Relaxed structures: Pm-3m LaMg(100) on P63/mmc VP(10-10)

5 cells of LaMg(100) on 4 of VP(10-10), with [02-1] along [2-42-3]; the film is strained by +0.1% and −1.1% in the plane and +0.7% along its normal. The learned potential PET-MAD placed the film on the substrate, for up to three pairs of terminations. DFT then relaxed up to 6 Å on each side of the interface, with the rest of the substrate held and the rest of the film rigid, and the same atoms of each slab alone.

The interface (15 La, 15 Mg, 40 P and 40 V atoms), relaxed in r2SCAN+rVV10:
110
Lattice="6.2745 6.1953 0 -6.2745 6.1953 0 0 0 38.4" pbc="T T F"
P 1.565 1.548 6.93
P -1.572 7.743 6.93
P 1.565 7.744 6.93
P 4.703 7.743 6.93
V -0.005 0.105 7.995
V -0.004 2.99 7.997
V -3.142 6.3 7.995
V -0.005 6.3 7.995
V 3.133 6.3 7.995
V -3.141 9.186 7.997
V -0.004 9.186 7.997
V 3.134 9.186 7.997
P -1.571 4.646 8.677
P 1.567 4.646 8.677
P 4.704 4.646 8.677
P 1.567 10.842 8.677
P 0 1.548 9.761
P -3.137 7.743 9.761
P 0 7.743 9.761
P 3.138 7.743 9.761
V -1.57 3.119 10.594
V 1.567 3.119 10.594
V -4.708 6.171 10.593
V -1.571 6.171 10.593
V 1.566 6.171 10.593
V 4.704 6.171 10.593
V -1.57 9.315 10.594
V 1.567 9.315 10.594
P -3.138 4.646 11.496
P -0.001 4.646 11.496
P 3.137 4.646 11.496
P -0.001 10.842 11.496
P -1.569 1.549 12.389
P 1.569 1.549 12.389
P -1.569 7.744 12.389
P 1.569 7.744 12.389
V 0 0 13.294
V -3.137 3.098 13.294
V 0 3.098 13.294
V 3.137 3.098 13.294
V -3.137 6.195 13.294
V 0 6.195 13.294
V 3.137 6.195 13.294
V 0 9.293 13.294
P -4.706 4.646 14.2
P -1.569 4.646 14.2
P 1.569 4.646 14.2
P 4.706 4.646 14.2
P 0.023 1.559 15.105
P -3.137 7.744 15.107
P -0.022 7.734 15.105
P 3.138 7.744 15.107
V -1.542 3.08 16.011
V 1.583 3.1 16.014
V -4.694 6.206 16.001
V -1.582 6.193 16.014
V 1.543 6.213 16.012
V 4.723 6.223 15.999
V -1.58 9.283 16.002
V 1.552 9.266 15.999
P 0.001 10.843 16.83
P -3.144 4.607 16.853
P 0.001 4.646 16.907
P 3.145 4.686 16.855
P -1.494 1.566 17.903
P -1.661 7.726 17.897
P 1.494 7.728 17.904
P -4.609 7.763 17.898
V -3.15 6.02 18.648
V -6.131 6.139 18.555
V 3.159 6.191 18.591
V 3.116 9.299 18.591
V -0.142 9.352 18.555
V 0.136 3.165 18.674
V 3.155 3.272 18.651
V -0.134 6.128 18.673
P 4.806 4.795 19.707
P 1.471 10.696 19.708
P -1.584 4.519 19.766
P 1.586 4.773 19.763
La -1.36 1.39 20.961
La 1.357 7.914 20.962
La 3.415 3.515 21.731
La -3.416 5.801 21.723
La 0.004 4.657 22.168
Mg 0.001 10.855 23.595
Mg 1.068 1.903 23.716
Mg -1.069 7.411 23.717
Mg -2.63 3.124 23.752
Mg 2.631 6.196 23.756
La 0 4.658 25.63
La -3.635 5.873 25.633
La -2.64 9.641 25.633
La 5.058 7.07 25.793
La 1.217 8.445 25.791
Mg 1.256 2.181 27.687
Mg -2.509 3.42 27.687
Mg 2.51 5.898 27.687
Mg -1.254 7.137 27.687
Mg 0.001 10.855 27.687
La -0.001 4.657 29.689
La -3.765 5.896 29.689
La 5.019 7.136 29.689
La 1.254 8.375 29.689
La -2.511 9.614 29.689
Mg 1.255 2.175 31.683
Mg -2.509 3.414 31.683
Mg 2.51 5.892 31.683
Mg -1.254 7.131 31.683
Mg 0.001 10.848 31.683

The strained slab of Pm-3m LaMg(100) alone (15 La and 15 Mg atoms), relaxed in r2SCAN+rVV10:
30
Lattice="6.2745 6.1953 0 -6.2745 6.1953 0 0 0 23.04" pbc="T T F"
La 0.007 4.665 6.676
La -3.763 5.902 6.684
La 5.019 7.14 6.672
La 1.257 8.386 6.683
La -2.51 9.616 6.684
Mg 1.248 2.184 8.532
Mg -2.499 3.422 8.53
Mg 2.515 5.904 8.533
Mg -1.249 7.137 8.529
Mg -0.003 10.863 8.532
La 0.006 4.665 10.446
La -3.76 5.9 10.44
La 5.022 7.139 10.448
La 1.258 8.384 10.441
La -2.509 9.614 10.44
Mg 1.258 2.186 12.432
Mg -2.507 3.425 12.432
Mg 2.513 5.903 12.432
Mg -1.252 7.142 12.432
Mg 0.003 10.86 12.432
La 0.001 4.662 14.434
La -3.763 5.901 14.434
La 5.021 7.141 14.434
La 1.256 8.379 14.434
La -2.508 9.619 14.434
Mg 1.258 2.18 16.428
Mg -2.507 3.419 16.428
Mg 2.513 5.897 16.428
Mg -1.252 7.136 16.428
Mg 0.003 10.853 16.428

The interface (15 La, 15 Mg, 40 P and 40 V atoms), relaxed in r2SCAN+rVV10:
110
Lattice="6.2745 6.1953 0 -6.2745 6.1953 0 0 0 38.4" pbc="T T F"
P 1.565 1.548 7.481
P -1.572 7.743 7.481
P 1.565 7.744 7.481
P 4.703 7.743 7.481
V -0.005 0.105 8.546
V -0.004 2.99 8.548
V -3.142 6.3 8.546
V -0.005 6.3 8.546
V 3.133 6.3 8.546
V -3.141 9.186 8.548
V -0.004 9.186 8.548
V 3.134 9.186 8.548
P -1.571 4.646 9.228
P 1.567 4.646 9.228
P 4.704 4.646 9.228
P 1.567 10.842 9.228
P 0 1.548 10.312
P -3.137 7.743 10.312
P 0 7.743 10.312
P 3.138 7.743 10.312
V -1.57 3.119 11.145
V 1.567 3.119 11.145
V -4.708 6.171 11.144
V -1.571 6.171 11.144
V 1.566 6.171 11.144
V 4.704 6.171 11.144
V -1.57 9.315 11.145
V 1.567 9.315 11.145
P -3.138 4.646 12.047
P -0.001 4.646 12.047
P 3.137 4.646 12.047
P -0.001 10.842 12.047
P -1.569 1.549 12.94
P 1.569 1.549 12.94
P -1.569 7.744 12.94
P 1.569 7.744 12.94
V 0 0 13.845
V -3.137 3.098 13.845
V 0 3.098 13.845
V 3.137 3.098 13.845
V -3.137 6.195 13.845
V 0 6.195 13.845
V 3.137 6.195 13.845
V 0 9.293 13.845
P -4.706 4.646 14.751
P -1.569 4.646 14.751
P 1.569 4.646 14.751
P 4.706 4.646 14.751
P 0.001 1.539 15.656
P -3.145 7.743 15.659
P 3.146 7.743 15.659
P 0.005 7.752 15.652
V -1.582 9.284 16.544
V -1.561 3.083 16.569
V 1.549 3.078 16.565
V -4.689 6.197 16.563
V -1.573 6.218 16.574
V 1.562 6.214 16.558
V 4.704 6.192 16.559
V 1.602 9.286 16.57
P 3.123 4.636 17.393
P -0.003 4.659 17.436
P 0.006 10.823 17.402
P -3.12 4.651 17.485
P 4.712 7.696 18.427
P -1.615 7.819 18.414
P 1.628 7.755 18.43
P -4.705 7.718 18.452
V -0.024 6.231 19.12
V 0.039 12.268 19.141
V -3.068 3.131 19.223
V -0.001 3.111 19.159
V 2.975 3.221 19.183
V 3.118 6.059 19.157
V -3.075 6.165 19.248
V 0.068 9.346 19.17
P -1.449 4.694 20.225
P -4.706 4.703 20.294
P 1.433 4.772 20.354
P -1.57 10.746 20.358
Mg -1.741 8.119 20.99
Mg 4.762 7.223 21.058
Mg 1.722 7.605 21.155
Mg -0.114 3.324 21.963
Mg -3.02 4.137 22.036
La -4.6 7.026 22.293
La 2.982 4.704 22.783
La 0.154 10.05 22.789
La -0.656 6.091 23.002
La 3.984 8.125 23.996
Mg 0.485 3.457 25.037
Mg -3.461 4.899 25.016
Mg -2.185 8.375 25.005
Mg 1.364 7.174 25.221
Mg 5.64 5.857 25.253
La -2.136 2.242 27.171
La 2.883 4.72 27.171
La -0.881 5.959 27.171
La -4.646 7.198 27.171
La 0.373 9.677 27.171
Mg 0.376 3.479 29.156
Mg -3.388 4.718 29.156
Mg 5.396 5.957 29.156
Mg 1.631 7.196 29.156
Mg -2.134 8.435 29.156
La -2.135 2.236 31.018
La 2.885 4.715 31.018
La -0.88 5.953 31.018
La -4.644 7.193 31.018
La 0.375 9.671 31.018

The strained slab of Pm-3m LaMg(100) alone (15 La and 15 Mg atoms), relaxed in r2SCAN+rVV10:
30
Lattice="6.2745 6.1953 0 -6.2745 6.1953 0 0 0 23.04" pbc="T T F"
Mg 0.478 3.422 6.524
Mg -3.287 4.661 6.524
Mg 5.498 5.9 6.524
Mg 1.733 7.139 6.524
Mg -2.032 8.378 6.524
La -2.032 2.182 8.593
La 2.987 4.661 8.593
La -0.777 5.9 8.593
La -4.542 7.139 8.593
La 0.478 9.617 8.593
Mg 0.477 3.421 10.613
Mg -3.287 4.66 10.613
Mg 5.497 5.899 10.613
Mg 1.732 7.139 10.613
Mg -2.032 8.378 10.613
La -2.033 2.182 12.581
La 2.986 4.661 12.581
La -0.778 5.9 12.581
La -4.543 7.139 12.581
La 0.477 9.617 12.581
Mg 0.479 3.419 14.566
Mg -3.285 4.658 14.566
Mg 5.499 5.897 14.566
Mg 1.734 7.136 14.566
Mg -2.03 8.375 14.566
La -2.031 2.177 16.428
La 2.988 4.655 16.428
La -0.777 5.894 16.428
La -4.541 7.133 16.428
La 0.479 9.611 16.428
